Relaxed point defects in GaIn4Na5Mg10Te20 (P21)

Each is one defect in a periodic cell, named by the atoms that it adds and removes. Nearby atoms may have rearranged, and its site needn't be the most stable one. Unless it was free, the lattice is the bulk crystal's, which may come from another functional.

One In vacancy (Ga4In15Mg40Na20Te80, charge -2, atomic moments summing to 0.5 μB), relaxed in r2SCAN+rVV10:
159
Lattice="0 15.0461 0 -2.6814 0 18.208 20.5352 0 -0.0066" pbc="T T T"
Na 18.041 6.575 0.198
Na 2.632 11.34 0.155
Te 2.623 6.727 0.276
Te 2.619 14.364 0.319
Na 2.184 3.664 0.466
Te 5.284 2.874 0.6
Te 5.431 10.295 0.631
Mg 5.286 0.076 0.691
Mg 5.283 7.482 0.695
Te 13.435 2.837 1.128
Te 10.887 6.531 1.135
Te 10.971 14.089 1.12
Mg 10.792 3.74 1.226
Te 13.403 10.318 1.209
Mg 10.798 11.307 1.202
In 13.572 0.055 1.374
In 13.495 7.508 1.412
In 18.883 11.199 2.169
Te 18.964 13.962 2.323
Mg 0.985 7.603 2.443
Te 0.998 10.371 2.474
Mg 1.015 15.017 2.569
Te 0.407 2.638 2.746
Te 19.228 6.307 2.901
Mg 6.372 3.739 3.023
Te 6.301 6.549 3.135
Mg 6.373 11.286 3.059
Te 6.201 14.098 3.138
Te 9.083 2.975 3.334
Na 9.126 7.575 3.33
Te 9.107 10.613 3.35
Na 9.107 14.965 3.332
Na 14.92 3.616 3.722
Te 14.546 6.709 3.879
Na 14.436 11.357 3.865
Te 14.562 14.39 3.909
Te 17.834 2.661 3.994
Mg 17.26 7.583 4.2
Te 17.238 10.353 4.255
Mg 17.304 15.038 4.306
Te 2.369 6.516 4.673
Te 4.541 2.626 4.846
Mg 1.928 3.719 4.759
Te 4.67 10.112 4.936
Mg 2.08 11.19 4.88
Te 2.278 13.991 4.863
Ga 4.663 0.002 5.041
Ga 4.748 7.46 5.046
In 10.185 3.796 5.784
In 10.179 11.318 5.853
Mg 12.873 0.088 6.022
Te 12.809 2.881 6.011
Te 10.233 6.593 5.957
Mg 12.893 7.495 6.008
Te 10.252 14.122 6.001
Te 12.753 10.304 6.159
Mg 18.227 3.736 6.485
Te 17.926 6.519 6.719
Na 0.297 7.275 6.721
Mg 18.226 11.222 6.686
Te 18.13 14.005 6.763
Na 0.394 0.072 6.943
Te 0.382 3.087 7.029
Te 0.372 10.394 6.972
Na 5.7 3.696 7.434
Te 5.7 6.754 7.419
Te 5.679 14.373 7.403
Na 5.743 11.327 7.489
Mg 8.377 0.042 7.831
Mg 8.377 7.525 7.828
Te 8.589 2.826 7.867
Te 8.567 10.324 7.902
Te 16.415 2.805 8.441
Te 13.883 14.093 8.405
Mg 13.786 3.776 8.482
Te 13.811 6.568 8.469
Te 16.404 10.316 8.611
Mg 13.799 11.3 8.554
In 16.477 0.025 8.733
In 16.422 7.509 8.793
In 1.387 11.284 9.425
In 1.395 3.843 9.497
Te 1.406 6.641 9.546
Mg 4.05 0.034 9.615
Mg 4.053 7.54 9.585
Te 1.434 14.088 9.614
Te 3.994 10.336 9.749
Te 3.98 2.825 9.769
Mg 9.498 3.782 10.329
Te 9.292 6.571 10.289
Mg 9.502 11.302 10.346
Te 9.284 14.093 10.28
Na 12.126 -0.001 10.667
Te 12.185 3.037 10.708
Na 12.113 7.531 10.742
Te 12.192 10.571 10.781
Na 17.464 3.738 11.12
Te 17.478 6.783 11.286
Na 17.464 11.283 11.257
Te 17.485 14.328 11.252
Mg -0.353 0.023 11.541
Te -0.219 2.814 11.527
Mg -0.359 7.54 11.527
Te -0.212 10.334 11.501
Te 5.094 6.575 12.002
Te 5.121 14.117 12.016
Mg 5.018 11.326 12.139
Te 7.658 2.842 12.217
Mg 5.019 3.78 12.16
Te 7.64 10.355 12.208
In 7.682 7.552 12.343
In 7.717 0.042 12.362
Ga 13.159 3.723 13.082
Ga 13.162 11.293 13.143
Te 15.586 2.781 13.299
Te 13.221 6.366 13.286
Te 13.21 13.926 13.251
Mg 15.771 7.539 13.388
Te 15.581 10.347 13.428
Mg 15.787 15.024 13.398
Mg 0.661 11.327 13.944
Mg 0.65 3.763 13.993
Te 0.581 6.556 13.958
Te 0.506 14.111 14.014
Te 3.354 3.002 14.297
Na 3.399 7.549 14.308
Te 3.361 10.595 14.302
Na 3.379 14.994 14.341
Te 8.741 6.801 14.831
Na 8.755 3.751 14.892
Na 8.779 11.244 14.861
Te 8.758 14.299 14.852
Te 11.604 2.764 14.957
Mg 11.46 7.533 15.132
Te 11.653 10.34 15.058
Mg 11.488 15.008 15.172
Mg 16.58 3.764 15.742
Te 16.868 6.586 15.723
Te -1.255 2.839 15.813
Te -1.189 10.321 15.767
Te 16.802 14.045 15.807
Mg 16.68 11.221 15.871
In -1.156 0.058 16.041
In -1.074 7.517 15.996
In 4.319 3.792 16.812
In 4.375 11.316 16.824
Mg 7.106 0.008 17.005
Te 4.448 6.588 16.981
Mg 7.09 7.515 17.002
Te 4.465 14.113 17.038
Te 6.914 2.791 17.097
Te 6.962 10.311 17.08
Mg 12.626 3.76 17.384
Te 12.391 6.588 17.541
Mg 12.642 11.211 17.558
Te 12.527 14.041 17.578
Te 15.208 3.345 18.028
Te 15.195 10.13 17.988
Na 15.24 0.395 18.071

One interstitial Te atom (Ga4In16Mg40Na20Te81, charge -2), loosely relaxed in r2SCAN+rVV10:
161
Lattice="0 15.0461 0 -2.6814 0 18.208 20.5352 0 -0.0066" pbc="T T T"
Na 2.652 3.797 0.189
Na 2.766 11.079 0.213
Te 2.821 6.817 0.304
Te 2.637 14.148 0.253
Mg 5.729 7.256 0.398
Te 5.418 2.727 0.483
Mg 5.288 15.035 0.639
Te 5.564 10.091 0.682
Te 8.031 5.584 0.887
Te 10.915 13.969 1.044
Te 13.216 2.859 1.137
Te 11.23 6.647 1.125
Mg 10.474 3.907 1.19
Mg 10.832 11.168 1.226
Te 13.527 10.394 1.283
In 13.42 0.087 1.366
In 13.753 7.584 1.4
In 18.916 3.783 2.229
In 18.959 11.336 2.26
Mg 1.142 0.027 2.438
Te 0.973 2.812 2.503
Te 19.087 6.569 2.454
Mg 1.205 7.5 2.513
Te 0.994 10.313 2.541
Te 19.041 14.122 2.499
Mg 6.568 3.879 2.819
Mg 6.35 11.161 3.125
Te 6.114 13.979 3.104
Na 8.995 7.444 3.189
Te 5.961 6.643 3.327
Na 9.037 14.72 3.28
Te 9.14 2.723 3.447
Te 9.108 10.529 3.388
Na 14.351 3.763 3.789
Te 14.46 14.343 3.872
Te 14.631 6.792 3.964
Na 14.483 11.303 3.978
Mg 17.12 0.069 4.278
Te 17.231 2.856 4.253
Te 17.323 10.312 4.269
Mg 17.281 7.517 4.36
Te 4.698 2.654 4.731
Te 2.247 14.15 4.821
Mg 2.127 3.773 4.866
Mg 2.074 11.356 4.888
Ga 4.695 0.039 5.007
Te 2.101 6.582 4.985
Te 4.588 10.223 5.097
Ga 4.534 7.569 5.211
In 10.127 3.723 5.836
Te 10.156 6.538 5.89
In 10.14 11.275 5.878
Mg 12.812 0.039 6.023
Mg 12.792 7.484 5.977
Te 10.207 14.075 5.995
Te 12.75 2.817 6.199
Te 12.723 10.279 6.209
Mg 18.221 3.763 6.692
Mg 18.2 11.337 6.691
Te 18.052 14.122 6.707
Te 18.145 6.554 6.818
Te 0.383 3.012 6.963
Te 0.36 10.622 7.012
Na 0.383 15.024 7.016
Na 0.387 7.615 7.195
Na 5.74 3.756 7.341
Te 5.667 14.331 7.365
Te 5.661 6.784 7.482
Na 5.756 11.293 7.655
Mg 8.347 0.03 7.827
Mg 8.372 7.47 7.849
Te 8.578 10.265 7.948
Te 8.555 2.807 7.96
Te 13.823 6.549 8.402
Te 13.862 14.081 8.406
Te 16.421 2.824 8.624
Mg 13.785 3.76 8.599
Te 16.403 10.354 8.594
Mg 13.77 11.294 8.584
In 16.388 7.554 8.725
In 16.437 0.028 8.76
In 1.415 3.769 9.454
In 1.414 11.302 9.512
Mg 4.096 0.044 9.578
Te 4.021 2.823 9.669
Mg 4.145 7.47 9.666
Te 1.474 14.092 9.673
Te 1.487 6.558 9.781
Te 3.971 10.263 9.875
Te 9.342 6.557 10.316
Te 9.289 14.061 10.252
Mg 9.497 3.775 10.392
Mg 9.488 11.278 10.38
Na 12.144 7.542 10.694
Na 12.109 15.002 10.674
Te 12.191 2.998 10.808
Te 12.191 10.568 10.815
Te 17.367 6.802 11.24
Te 17.473 14.258 11.231
Na 17.452 3.771 11.304
Na 17.497 11.196 11.284
Mg -0.378 0.008 11.531
Te -0.251 2.779 11.454
Mg -0.485 7.477 11.552
Te -0.178 10.266 11.556
Te 5.229 6.434 11.972
Te 5.165 14.122 11.963
Mg 4.99 3.653 12.163
Te 7.652 10.304 12.235
Mg 5.069 11.354 12.195
Te 7.672 2.803 12.262
In 7.758 0.015 12.356
In 7.755 7.491 12.433
Ga 13.137 3.749 13.161
Ga 13.153 11.289 13.172
Te 13.169 6.386 13.281
Na 2.992 7.905 13.329
Te 13.209 13.924 13.276
Mg 15.772 15.041 13.331
Te 15.565 2.792 13.439
Mg 15.73 7.503 13.42
Te 15.573 10.311 13.441
Mg 0.776 3.645 13.901
Te 0.435 6.426 13.922
Mg 0.709 11.322 13.985
Te 0.545 14.095 13.963
Te 3.382 2.792 14.255
Te 3.412 10.718 14.357
Na 3.462 14.794 14.375
Te 8.766 14.157 14.804
Na 8.77 3.831 14.894
Na 8.717 11.079 14.948
Te 8.698 6.856 14.984
Mg 11.412 0 15.123
Te 11.62 2.807 15.068
Te 11.657 10.317 15.082
Mg 11.43 7.489 15.211
Te 16.906 6.526 15.745
Te 16.894 14.073 15.675
Te -1.163 2.793 15.769
Mg 16.739 3.739 15.801
Te -1.15 10.27 15.782
Mg 16.791 11.291 15.763
In -1.06 0.015 16.018
Te 4.069 6.781 15.953
In -1.009 7.464 16.051
In 4.376 4.016 16.707
In 4.466 11.241 16.937
Mg 7.128 15.043 16.928
Te 6.937 2.731 16.963
Mg 6.664 7.25 17.115
Te 4.527 14.02 17.085
Te 6.965 10.082 17.176
Te 12.648 6.567 17.535
Mg 12.526 11.378 17.529
Mg 12.496 3.773 17.567
Te 12.41 14.16 17.555
Te 15.167 2.941 17.983
Te 15.206 10.625 17.97
Na 15.264 14.952 18.036
Na 15.378 7.624 18.063

One interstitial Te atom (Ga4In16Mg40Na20Te81, charge -1, atomic moments summing to 0.6 μB), loosely relaxed in r2SCAN+rVV10:
161
Lattice="0 15.0461 0 -2.6814 0 18.208 20.5352 0 -0.0066" pbc="T T T"
Na 2.61 3.768 0.19
Na 2.718 11.132 0.212
Te 2.769 6.785 0.32
Te 2.639 14.187 0.269
Te 5.417 2.748 0.463
Mg 5.578 7.328 0.512
Te 5.531 10.144 0.671
Mg 5.292 15.03 0.66
Te 7.967 5.771 0.758
Te 13.215 2.859 1.114
Mg 10.538 3.957 1.113
Te 11.227 6.684 1.137
Te 10.89 13.991 1.076
Mg 10.822 11.184 1.231
Te 13.511 10.392 1.299
In 13.413 0.082 1.376
In 13.771 7.593 1.45
In 18.914 3.78 2.233
In 18.965 11.322 2.285
Mg 1.13 0.02 2.465
Te 0.969 2.804 2.518
Te 19.083 6.566 2.467
Mg 1.186 7.508 2.541
Te 19.041 14.108 2.513
Te 1.012 10.311 2.561
Mg 6.472 3.931 2.802
Mg 6.361 11.163 3.135
Te 6.162 13.989 3.109
Na 9.014 7.465 3.212
Na 9.032 14.963 3.25
Te 5.98 6.675 3.349
Te 9.099 2.957 3.359
Te 9.106 10.516 3.373
Na 14.357 3.741 3.774
Te 14.458 14.374 3.88
Te 14.632 6.772 3.99
Na 14.497 11.345 3.976
Te 17.231 2.852 4.25
Mg 17.129 0.066 4.293
Te 17.317 10.308 4.285
Mg 17.285 7.516 4.377
Te 4.678 2.645 4.691
Te 2.262 14.132 4.833
Mg 2.11 3.762 4.879
Mg 2.09 11.338 4.914
Ga 4.704 0.028 4.993
Te 2.14 6.571 4.987
Te 4.615 10.21 5.115
Ga 4.554 7.563 5.275
In 10.125 3.795 5.822
Te 10.17 6.597 5.91
In 10.14 11.297 5.854
Te 10.181 14.101 5.924
Mg 12.789 0.047 6.027
Mg 12.815 7.523 6.007
Te 12.722 2.833 6.167
Te 12.727 10.315 6.2
Mg 18.214 3.758 6.69
Mg 18.204 11.326 6.707
Te 18.056 14.11 6.717
Te 18.154 6.549 6.828
Te 0.374 2.988 6.964
Te 0.366 10.594 7.02
Na 0.388 14.989 7.039
Na 0.409 7.579 7.2
Na 5.728 3.72 7.303
Te 5.682 14.361 7.356
Te 5.68 6.751 7.524
Na 5.75 11.332 7.676
Mg 8.372 0.034 7.812
Te 8.552 2.821 7.911
Mg 8.374 7.513 7.856
Te 8.572 10.302 7.934
Te 13.839 6.557 8.416
Te 13.841 14.081 8.402
Te 16.391 2.811 8.591
Mg 13.767 3.769 8.573
Te 16.407 10.348 8.613
Mg 13.774 11.294 8.596
In 16.413 7.551 8.749
In 16.422 0.017 8.753
In 1.399 3.756 9.451
In 1.423 11.27 9.521
Mg 4.093 0.043 9.563
Te 4.013 2.822 9.646
Mg 4.155 7.426 9.721
Te 1.487 14.063 9.698
Te 1.495 6.538 9.799
Te 3.984 10.223 9.879
Te 9.324 14.063 10.234
Te 9.322 6.555 10.31
Mg 9.499 3.772 10.353
Mg 9.508 11.276 10.371
Na 12.142 7.512 10.704
Na 12.139 15.02 10.695
Te 12.184 3.012 10.793
Te 12.198 10.543 10.823
Te 17.458 14.245 11.225
Na 17.416 3.759 11.259
Te 17.394 6.786 11.264
Na 17.51 11.187 11.298
Te -0.281 2.764 11.436
Mg -0.398 15.035 11.519
Mg -0.457 7.44 11.593
Te -0.16 10.232 11.575
Te 5.191 14.099 11.925
Mg 5.004 3.638 12.118
Te 5.205 6.433 12.084
Te 7.669 2.79 12.215
Te 7.668 10.3 12.235
Mg 5.084 11.338 12.178
In 7.776 0.001 12.33
In 7.76 7.495 12.426
Ga 13.143 3.742 13.149
Ga 13.163 11.272 13.176
Te 13.182 6.378 13.293
Te 13.215 13.907 13.287
Mg 15.776 15.029 13.335
Te 15.566 2.781 13.422
Mg 15.739 7.498 13.417
Na 2.978 7.973 13.361
Te 15.581 10.299 13.449
Mg 0.722 3.617 13.883
Te 0.503 6.411 13.98
Mg 0.695 11.324 13.99
Te 0.508 14.09 13.964
Te 3.33 2.668 14.134
Na 3.445 14.645 14.328
Te 3.419 10.746 14.368
Na 8.797 3.783 14.831
Te 8.768 14.194 14.809
Na 8.758 11.128 14.925
Te 8.746 6.81 14.953
Te 11.639 2.794 15.064
Te 11.672 10.315 15.102
Mg 11.432 15.037 15.129
Mg 11.465 7.5 15.218
Te 16.898 6.516 15.75
Te 16.869 14.065 15.698
Te -1.181 2.785 15.771
Mg 16.719 3.729 15.788
Te -1.153 10.26 15.788
Mg 16.779 11.281 15.776
In -1.086 0.007 16.026
Te 4.127 6.588 16.066
In -1.029 7.461 16.051
In 4.318 3.755 16.553
Te 6.935 2.757 16.943
In 4.469 11.277 16.94
Mg 7.139 15.042 16.943
Mg 6.842 7.31 17.071
Te 6.974 10.129 17.141
Te 4.523 14.06 17.075
Mg 12.508 3.771 17.558
Te 12.623 6.568 17.565
Mg 12.538 11.364 17.554
Te 12.397 14.145 17.573
Te 15.168 2.939 17.984
Te 15.212 10.611 17.995
Na 15.366 7.614 18.074
Na 15.245 14.948 18.065

One interstitial Mg atom (Ga4In16Mg41Na20Te80, charge +2), relaxed in r2SCAN+rVV10:
161
Lattice="0 15.0461 0 -2.6814 0 18.208 20.5352 0 -0.0066" pbc="T T T"
Na 2.659 11.253 0.2
Na 2.592 3.669 0.28
Te 2.662 6.722 0.264
Te 2.648 14.29 0.275
Te 5.485 10.289 0.631
Te 5.455 2.776 0.657
Mg 5.327 7.504 0.683
Mg 5.329 15.032 0.683
Te 13.212 2.725 0.861
Mg 10.631 3.752 1.149
Te 10.826 13.983 1.117
Te 10.834 6.53 1.156
Mg 10.767 11.191 1.207
Te 13.418 10.237 1.315
In 13.38 15.01 1.282
In 13.427 7.444 1.352
In 18.882 11.335 2.24
In 18.86 3.874 2.261
Mg 1.15 7.573 2.445
Te 19.024 6.643 2.467
Te 0.934 10.353 2.51
Te 18.981 14.132 2.468
Mg 1.092 15.037 2.472
Te 0.853 2.783 2.602
Mg 6.436 3.74 3.073
Mg 6.399 11.263 3.068
Te 6.189 6.534 3.162
Te 6.212 14.062 3.153
Na 9.009 7.546 3.344
Na 9.065 14.991 3.34
Te 9.155 2.993 3.399
Te 9.114 10.559 3.385
Na 14.256 3.415 3.477
Te 14.444 14.495 3.845
Na 14.429 11.464 3.893
Te 14.483 6.615 3.96
Mg 17.124 7.627 4.221
Mg 17.117 0.109 4.27
Te 17.216 10.38 4.274
Te 17.171 2.969 4.387
Te 2.265 6.575 4.8
Te 2.289 14.056 4.795
Te 4.661 2.619 4.915
Mg 2.135 3.787 4.854
Te 4.631 10.135 4.923
Mg 2.069 11.257 4.883
Ga 4.7 7.508 5.083
Ga 4.706 15.031 5.058
In 10.204 3.895 5.83
In 10.169 11.344 5.853
Mg 12.844 0.101 6.04
Te 10.207 6.67 5.975
Mg 12.79 7.645 6.009
Te 10.25 14.15 5.975
Te 12.892 2.968 6.198
Mg 15.414 4.817 6.232
Te 12.783 10.395 6.19
Te 17.868 6.448 6.689
Mg 18.231 11.351 6.677
Te 18.064 14.152 6.676
Mg 18.49 3.67 6.772
Na 0.287 7.454 6.887
Te 0.549 2.94 7.02
Te 0.34 10.513 6.983
Na 0.433 14.94 6.969
Te 5.666 6.753 7.419
Te 5.691 14.338 7.41
Na 5.825 3.702 7.497
Na 5.733 11.299 7.489
Mg 8.379 0.012 7.833
Te 8.704 2.799 7.892
Mg 8.318 7.575 7.856
Te 8.573 10.355 7.903
Te 13.994 6.453 8.289
Te 13.853 14.163 8.436
Te 16.385 2.896 8.506
Te 16.418 10.408 8.611
Mg 13.769 11.359 8.618
In 16.449 0.034 8.723
Mg 13.679 3.673 8.81
In 16.51 7.649 8.887
In 1.487 3.815 9.525
In 1.406 11.285 9.474
Mg 4.087 0.014 9.626
Te 1.411 6.605 9.563
Mg 4.061 7.525 9.614
Te 1.467 14.08 9.632
Te 3.99 10.31 9.745
Te 4.049 2.807 9.778
Te 9.3 6.577 10.265
Te 9.285 14.067 10.272
Mg 9.446 3.808 10.377
Mg 9.503 11.285 10.361
Na 12.146 7.461 10.598
Te 12.203 10.517 10.793
Na 12.087 14.965 10.756
Te 12.102 2.955 10.896
Te 17.498 14.431 11.213
Na 17.463 3.701 11.254
Te 17.518 6.747 11.288
Na 17.489 11.387 11.286
Mg -0.301 0.032 11.533
Te -0.216 2.816 11.473
Te -0.243 10.322 11.494
Mg -0.301 7.545 11.558
Te 5.126 6.558 12.008
Te 5.127 14.074 12.014
Mg 5.023 11.286 12.141
Te 7.651 2.804 12.233
Mg 5.04 3.776 12.185
Te 7.649 10.332 12.208
In 7.706 0.007 12.344
In 7.706 7.542 12.345
Ga 13.182 3.745 13.18
Te 13.214 6.378 13.224
Ga 13.178 11.232 13.158
Te 13.235 13.864 13.294
Te 15.596 2.794 13.43
Mg 15.775 7.503 13.388
Te 15.608 10.297 13.394
Mg 15.766 15.04 13.35
Mg 0.669 3.769 13.933
Mg 0.709 11.273 13.932
Te 0.6 6.552 13.977
Te 0.575 14.064 13.96
Te 3.333 2.992 14.273
Te 3.384 10.509 14.289
Na 3.42 15 14.318
Na 3.453 7.474 14.35
Te 8.753 6.716 14.818
Na 8.788 11.252 14.83
Te 8.759 14.289 14.829
Na 8.8 3.674 14.879
Te 11.64 10.266 15.047
Te 11.674 2.762 15.05
Mg 11.437 7.471 15.1
Mg 11.454 14.997 15.13
Te 16.895 6.525 15.725
Te 16.899 14.067 15.681
Te -1.163 2.803 15.803
Mg 16.752 3.741 15.804
Te -1.161 10.317 15.782
Mg 16.759 11.283 15.751
In -1.051 0.013 15.984
In -1.05 7.534 15.992
In 4.322 3.751 16.772
In 4.406 11.276 16.786
Te 6.899 2.748 17.018
Te 4.482 6.535 17.026
Mg 7.101 7.492 16.95
Te 7 10.27 17.041
Te 4.456 14.064 16.991
Mg 7.078 15.01 16.964
Mg 12.563 3.762 17.474
Mg 12.491 11.191 17.54
Te 12.436 6.543 17.562
Te 12.383 13.985 17.555
Te 15.175 2.957 18.024
Na 15.253 7.536 18.015
Te 15.185 10.547 17.96
Na 15.204 14.944 17.996

One interstitial Mg atom (Ga4In16Mg41Na20Te80, charge +1, atomic moments summing to 0.5 μB), relaxed in r2SCAN+rVV10:
161
Lattice="0 15.0461 0 -2.6814 0 18.208 20.5352 0 -0.0066" pbc="T T T"
Na 2.599 3.696 0.245
Na 2.651 11.245 0.212
Te 2.656 6.739 0.271
Te 2.648 14.283 0.279
Te 5.478 10.291 0.637
Te 5.446 2.779 0.651
Mg 5.327 7.503 0.684
Mg 5.327 15.034 0.685
Te 13.216 2.741 0.86
Te 10.815 6.524 1.117
Te 10.814 14.027 1.119
Mg 10.63 3.778 1.153
Mg 10.768 11.241 1.193
Te 13.395 10.358 1.259
In 13.385 15.029 1.274
In 13.469 7.49 1.408
In 18.891 3.845 2.254
In 18.862 11.315 2.254
Te 19.018 6.623 2.46
Mg 1.125 7.564 2.455
Te 0.925 10.346 2.523
Te 18.985 14.113 2.48
Mg 1.091 15.038 2.477
Te 0.905 2.783 2.578
Mg 6.431 3.74 3.069
Mg 6.409 11.262 3.072
Te 6.197 6.537 3.162
Te 6.212 14.065 3.155
Na 9.039 7.522 3.31
Te 9.137 2.994 3.395
Te 9.117 10.553 3.373
Na 9.065 15.005 3.353
Na 14.279 3.372 3.501
Te 14.446 14.499 3.843
Na 14.417 11.464 3.866
Te 14.531 6.479 4.059
Mg 17.121 0.12 4.272
Mg 17.126 7.55 4.27
Te 17.198 10.329 4.277
Te 17.202 2.957 4.367
Te 2.264 6.571 4.805
Te 2.29 14.066 4.803
Te 4.671 2.62 4.93
Mg 2.139 3.779 4.857
Te 4.633 10.14 4.926
Mg 2.074 11.269 4.879
Ga 4.698 7.51 5.074
Ga 4.709 15.034 5.063
In 10.177 3.869 5.844
In 10.188 11.323 5.843
Mg 12.841 0.115 6.038
Te 10.205 6.653 5.969
Mg 12.824 7.566 6.03
Te 10.255 14.131 5.982
Te 12.854 2.955 6.192
Te 12.791 10.343 6.17
Mg 15.44 4.868 6.277
Te 17.987 6.471 6.743
Mg 18.201 11.342 6.663
Te 18.052 14.142 6.674
Mg 18.48 3.676 6.759
Na 0.345 7.515 6.922
Te 0.545 2.928 7.016
Te 0.336 10.557 6.978
Na 0.407 14.931 6.97
Te 5.67 6.767 7.412
Te 5.691 14.33 7.414
Na 5.809 3.72 7.506
Na 5.745 11.293 7.493
Mg 8.382 0.006 7.833
Mg 8.336 7.567 7.844
Te 8.66 2.79 7.912
Te 8.583 10.349 7.901
Te 13.955 6.468 8.388
Te 13.863 14.147 8.414
Te 16.388 2.892 8.522
Te 16.423 10.408 8.621
Mg 13.779 11.346 8.58
In 16.452 0.037 8.728
Mg 13.665 3.672 8.784
In 16.503 7.636 8.871
In 1.478 3.807 9.517
In 1.401 11.298 9.473
Mg 4.087 0.013 9.624
Te 1.426 6.598 9.59
Mg 4.07 7.527 9.614
Te 1.464 14.09 9.641
Te 3.987 10.313 9.743
Te 4.045 2.803 9.78
Te 9.295 6.564 10.262
Te 9.285 14.068 10.273
Mg 9.452 3.792 10.385
Mg 9.506 11.286 10.359
Na 12.118 7.514 10.62
Na 12.106 14.936 10.727
Te 12.21 10.548 10.777
Te 12.104 2.93 10.885
Te 17.5 14.403 11.218
Na 17.461 3.72 11.255
Te 17.519 6.758 11.294
Na 17.479 11.358 11.301
Mg -0.313 0.029 11.541
Te -0.222 2.813 11.474
Te -0.239 10.321 11.495
Mg -0.318 7.54 11.558
Te 5.127 6.556 12.004
Te 5.129 14.076 12.012
Mg 5.028 11.288 12.139
Mg 5.041 3.773 12.185
Te 7.652 10.332 12.206
In 7.711 0.01 12.348
Te 7.655 2.808 12.255
In 7.712 7.537 12.346
Ga 13.177 11.241 13.15
Ga 13.18 3.744 13.163
Te 13.221 6.375 13.185
Te 13.242 13.873 13.286
Te 15.597 2.792 13.418
Mg 15.775 7.495 13.385
Te 15.6 10.292 13.405
Mg 15.775 15.04 13.351
Mg 0.671 3.765 13.931
Mg 0.703 11.278 13.932
Te 0.587 6.548 13.978
Te 0.572 14.069 13.966
Te 3.333 2.988 14.273
Na 3.427 7.493 14.314
Te 3.379 10.524 14.285
Na 3.42 14.999 14.318
Te 8.752 6.738 14.817
Na 8.796 11.243 14.842
Te 8.757 14.282 14.83
Na 8.815 3.697 14.899
Te 11.678 2.76 15.035
Te 11.65 10.268 15.031
Mg 11.459 7.461 15.084
Mg 11.454 15.008 15.113
Te 16.885 6.53 15.734
Te 16.892 14.064 15.693
Te -1.173 2.797 15.788
Mg 16.74 3.746 15.792
Te -1.165 10.319 15.781
Mg 16.746 11.278 15.762
In -1.059 0.01 15.992
In -1.062 7.532 15.994
In 4.326 3.763 16.773
In 4.405 11.274 16.79
Te 6.897 2.754 17.018
Te 4.44 6.549 16.982
Mg 7.08 7.481 16.961
Te 6.986 10.27 17.044
Te 4.451 14.064 16.992
Mg 7.073 15.02 16.961
Mg 12.57 3.781 17.458
Te 12.433 6.531 17.499
Mg 12.482 11.24 17.524
Te 12.394 14.03 17.535
Te 15.187 2.959 18.01
Na 15.205 7.519 18.019
Te 15.174 10.546 17.963
Na 15.206 14.966 18.015
